Relaxed structures: Fm-3m NaF(100) on P42/ncm AuBr(001)

8 cells of NaF(100) on 5 of AuBr(001), with [010] along [120]; the film is strained by +2.9% and +2.9% in the plane and −0.8% along its normal. The learned potential PET-MAD placed the film on the substrate, for up to three pairs of terminations. DFT then relaxed up to 6 Å on each side of the interface, with the rest of the substrate held and the rest of the film rigid, and the same atoms of each slab alone.

The interface (30 Au, 30 Br, 64 F and 64 Na atoms), relaxed in r2SCAN+rVV10:
188
Lattice="4.1836 8.3673 0 -8.3673 4.1836 0 0 0 50.4" pbc="T T F"
Br 0.002 2.089 7.49
Br -4.181 6.273 7.49
Br 0.002 6.273 7.49
Br -4.181 10.457 7.49
Br 0.002 10.457 7.49
Au -5.226 3.131 9.485
Au -1.042 3.131 9.485
Au -7.319 5.225 9.483
Au -3.136 5.225 9.483
Au 1.048 5.225 9.483
Au -5.226 7.314 9.485
Au -1.042 7.314 9.485
Au 3.141 7.314 9.485
Au -3.136 9.409 9.483
Au 1.048 9.409 9.483
Br -6.273 4.176 11.469
Br -2.089 4.176 11.469
Br -6.273 8.36 11.469
Br -2.089 8.36 11.469
Br 2.095 8.36 11.469
Br -4.184 2.092 13.772
Br 0 2.092 13.772
Br -4.184 6.276 13.772
Br 0 6.276 13.772
Br -4.184 10.459 13.772
Au -1.046 1.046 15.758
Au -3.138 3.138 15.758
Au 1.046 3.138 15.758
Au -5.23 5.23 15.758
Au -1.046 5.23 15.758
Au -3.138 7.321 15.758
Au 1.046 7.321 15.758
Au -5.23 9.413 15.758
Au -1.046 9.413 15.758
Au -3.138 11.505 15.758
Br -6.276 4.184 17.744
Br -2.092 4.184 17.744
Br 2.092 4.184 17.744
Br -2.092 8.367 17.744
Br 2.092 8.367 17.744
Br 0.013 6.264 20.029
Br -4.191 10.458 20.033
Br 0.005 2.091 20.061
Br -4.171 6.285 20.061
Br -0.002 10.443 20.063
Au -5.236 3.137 22.036
Au -1.057 3.136 22.038
Au -7.3 5.222 22.034
Au -3.126 5.225 22.038
Au 1.052 5.213 22.016
Au -5.229 7.337 22.04
Au -1.03 7.306 22.015
Au 3.137 7.327 22.017
Au -3.14 9.419 22.017
Au 1.061 9.389 22.037
Br -2.14 4.139 24.037
Br -6.243 4.2 24.038
Br 2.049 4.16 24.03
Br -2.067 8.377 23.988
Br 2.146 8.386 24.032
Na -0.108 2.003 27.021
F -2.195 3.046 27.014
Na -4.289 4.092 27.031
F 0.942 4.095 27.014
F -6.388 5.138 27.016
Na -1.144 5.155 27.033
F -3.242 6.176 27.018
Na 1.982 6.187 27.025
Na -5.322 7.222 27.037
F -0.109 7.238 27.016
F 3.027 8.275 27.015
F -4.293 9.316 27.018
Na 0.918 9.33 27.035
F -1.159 10.375 27.014
Na -3.253 11.397 27.027
Na -2.205 8.272 27.072
F -0.108 2.001 29.287
Na -2.196 3.046 29.292
F -4.292 4.091 29.291
Na 0.94 4.091 29.291
Na -6.387 5.135 29.293
F -1.151 5.14 29.291
Na -3.245 6.178 29.298
F 1.983 6.185 29.289
F -5.336 7.227 29.292
Na -0.105 7.231 29.296
F -2.201 8.276 29.305
Na 3.028 8.277 29.291
Na -4.297 9.322 29.297
F 0.935 9.325 29.291
Na -1.156 10.373 29.295
F -3.249 11.412 29.289
Na -0.109 2.001 31.564
F -2.2 3.047 31.56
Na -4.292 4.092 31.565
F 0.938 4.092 31.56
F -6.385 5.138 31.56
Na -1.154 5.138 31.565
F -3.246 6.183 31.562
Na 1.983 6.184 31.565
Na -5.338 7.228 31.565
F -0.108 7.23 31.562
Na -2.201 8.276 31.569
F 3.029 8.277 31.559
F -4.294 9.322 31.562
Na 0.936 9.321 31.565
F -1.155 10.369 31.562
Na -3.248 11.414 31.565
F -0.109 2.001 33.832
Na -2.201 3.047 33.832
F -4.293 4.093 33.832
Na 0.937 4.093 33.832
Na -6.384 5.139 33.832
F -1.155 5.139 33.832
Na -3.247 6.184 33.832
F 1.983 6.184 33.832
F -5.338 7.23 33.832
Na -0.109 7.23 33.832
F -2.201 8.276 33.832
Na 3.029 8.276 33.832
Na -4.293 9.322 33.832
F 0.937 9.322 33.832
Na -1.155 10.368 33.832
F -3.247 11.414 33.832
Na -0.109 2.001 36.086
F -2.201 3.047 36.086
Na -4.293 4.093 36.086
F 0.937 4.093 36.086
F -6.384 5.139 36.086
Na -1.155 5.139 36.086
F -3.247 6.184 36.086
Na 1.983 6.184 36.086
Na -5.338 7.23 36.086
F -0.109 7.23 36.086
Na -2.201 8.276 36.086
F 3.029 8.276 36.086
F -4.293 9.322 36.086
Na 0.937 9.322 36.086
F -1.155 10.368 36.086
Na -3.247 11.414 36.086
F -0.109 2.001 38.341
Na -2.201 3.047 38.341
F -4.293 4.093 38.341
Na 0.937 4.093 38.341
Na -6.384 5.139 38.341
F -1.155 5.139 38.341
Na -3.247 6.184 38.341
F 1.983 6.184 38.341
F -5.338 7.23 38.341
Na -0.109 7.23 38.341
F -2.201 8.276 38.341
Na 3.029 8.276 38.341
Na -4.293 9.322 38.341
F 0.937 9.322 38.341
Na -1.155 10.368 38.341
F -3.247 11.414 38.341
Na -0.102 2.005 40.612
F -2.195 3.051 40.609
Na -4.286 4.096 40.612
F 0.943 4.097 40.609
F -6.379 5.143 40.609
Na -1.148 5.142 40.612
F -3.241 6.189 40.609
Na 1.99 6.188 40.612
Na -5.332 7.234 40.612
F -0.103 7.234 40.609
Na -2.194 8.28 40.612
F 3.035 8.28 40.609
F -4.287 9.326 40.609
Na 0.944 9.326 40.612
F -1.149 10.372 40.609
Na -3.24 11.418 40.612
F -0.108 2.001 42.899
Na -2.2 3.046 42.867
F -4.291 4.093 42.899
Na 0.938 4.091 42.867
Na -6.384 5.137 42.867
F -1.154 5.139 42.899
Na -3.246 6.183 42.867
F 1.984 6.185 42.899
F -5.337 7.231 42.899
Na -0.108 7.229 42.867
F -2.199 8.277 42.899
Na 3.03 8.275 42.867
Na -4.292 9.321 42.867
F 0.938 9.322 42.899
Na -1.154 10.367 42.867
F -3.245 11.414 42.899

The strained slab of Fm-3m NaF(100) alone (64 F and 64 Na atoms), relaxed in r2SCAN+rVV10:
128
Lattice="4.1836 8.3673 0 -8.3673 4.1836 0 0 0 30.24" pbc="T T F"
Na -0.109 1.998 7.205
F -2.2 3.046 7.175
Na -4.293 4.089 7.207
F 0.937 4.092 7.173
F -6.382 5.138 7.173
Na -1.154 5.139 7.205
F -3.246 6.183 7.172
Na 1.984 6.184 7.205
Na -5.337 7.229 7.203
F -0.107 7.232 7.173
Na -2.2 8.275 7.207
F 3.032 8.277 7.173
F -4.291 9.322 7.174
Na 0.938 9.323 7.205
F -1.155 10.371 7.175
Na -3.239 11.414 7.205
F -0.11 2 9.465
Na -2.201 3.046 9.462
F -4.293 4.093 9.466
Na 0.936 4.091 9.46
Na -6.385 5.137 9.46
F -1.155 5.138 9.465
Na -3.248 6.181 9.46
F 1.983 6.184 9.464
F -5.339 7.229 9.463
Na -0.11 7.229 9.461
F -2.201 8.276 9.465
Na 3.028 8.273 9.461
Na -4.294 9.319 9.461
F 0.934 9.321 9.465
Na -1.156 10.367 9.463
F -3.246 11.414 9.466
Na -0.109 1.998 11.733
F -2.202 3.047 11.733
Na -4.293 4.092 11.734
F 0.938 4.092 11.732
F -6.384 5.14 11.733
Na -1.156 5.137 11.734
F -3.247 6.185 11.732
Na 1.981 6.183 11.733
Na -5.339 7.229 11.732
F -0.108 7.23 11.732
Na -2.203 8.275 11.733
F 3.029 8.275 11.732
F -4.293 9.321 11.733
Na 0.935 9.319 11.733
F -1.156 10.369 11.734
Na -3.248 11.413 11.734
F -0.109 2.002 14.002
Na -2.201 3.048 14.002
F -4.293 4.094 14.002
Na 0.937 4.094 14.002
Na -6.385 5.14 14.002
F -1.155 5.14 14.002
Na -3.247 6.186 14.002
F 1.983 6.186 14.002
F -5.339 7.232 14.002
Na -0.109 7.232 14.002
F -2.201 8.278 14.002
Na 3.029 8.278 14.002
Na -4.293 9.324 14.002
F 0.937 9.324 14.002
Na -1.155 10.37 14.002
F -3.247 11.415 14.002
Na -0.109 2.002 16.256
F -2.201 3.048 16.256
Na -4.293 4.094 16.256
F 0.937 4.094 16.256
F -6.385 5.14 16.256
Na -1.155 5.14 16.256
F -3.247 6.186 16.256
Na 1.983 6.186 16.256
Na -5.339 7.232 16.256
F -0.109 7.232 16.256
Na -2.201 8.278 16.256
F 3.029 8.278 16.256
F -4.293 9.324 16.256
Na 0.937 9.324 16.256
F -1.155 10.37 16.256
Na -3.247 11.415 16.256
F -0.109 2.002 18.51
Na -2.201 3.048 18.51
F -4.293 4.094 18.51
Na 0.937 4.094 18.51
Na -6.385 5.14 18.51
F -1.155 5.14 18.51
Na -3.247 6.186 18.51
F 1.983 6.186 18.51
F -5.339 7.232 18.51
Na -0.109 7.232 18.51
F -2.201 8.278 18.51
Na 3.029 8.278 18.51
Na -4.293 9.324 18.51
F 0.937 9.324 18.51
Na -1.155 10.37 18.51
F -3.247 11.415 18.51
Na -0.102 2.006 20.782
F -2.195 3.052 20.779
Na -4.286 4.098 20.782
F 0.943 4.098 20.779
F -6.379 5.144 20.779
Na -1.148 5.144 20.782
F -3.241 6.19 20.779
Na 1.989 6.19 20.782
Na -5.332 7.236 20.782
F -0.103 7.236 20.779
Na -2.194 8.281 20.782
F 3.034 8.282 20.779
F -4.287 9.328 20.779
Na 0.943 9.327 20.782
F -1.149 10.374 20.779
Na -3.24 11.419 20.782
Na -2.2 3.047 23.037
Na 0.938 4.093 23.037
Na -6.384 5.139 23.037
Na -3.246 6.185 23.037
Na -0.108 7.231 23.037
Na 3.029 8.277 23.037
Na -4.292 9.322 23.037
Na -1.154 10.368 23.037
F -0.108 2.002 23.068
F -4.291 4.094 23.068
F -1.154 5.14 23.068
F 1.984 6.186 23.068
F -5.337 7.232 23.068
F -2.2 8.278 23.068
F 0.938 9.324 23.068
F -3.245 11.416 23.068
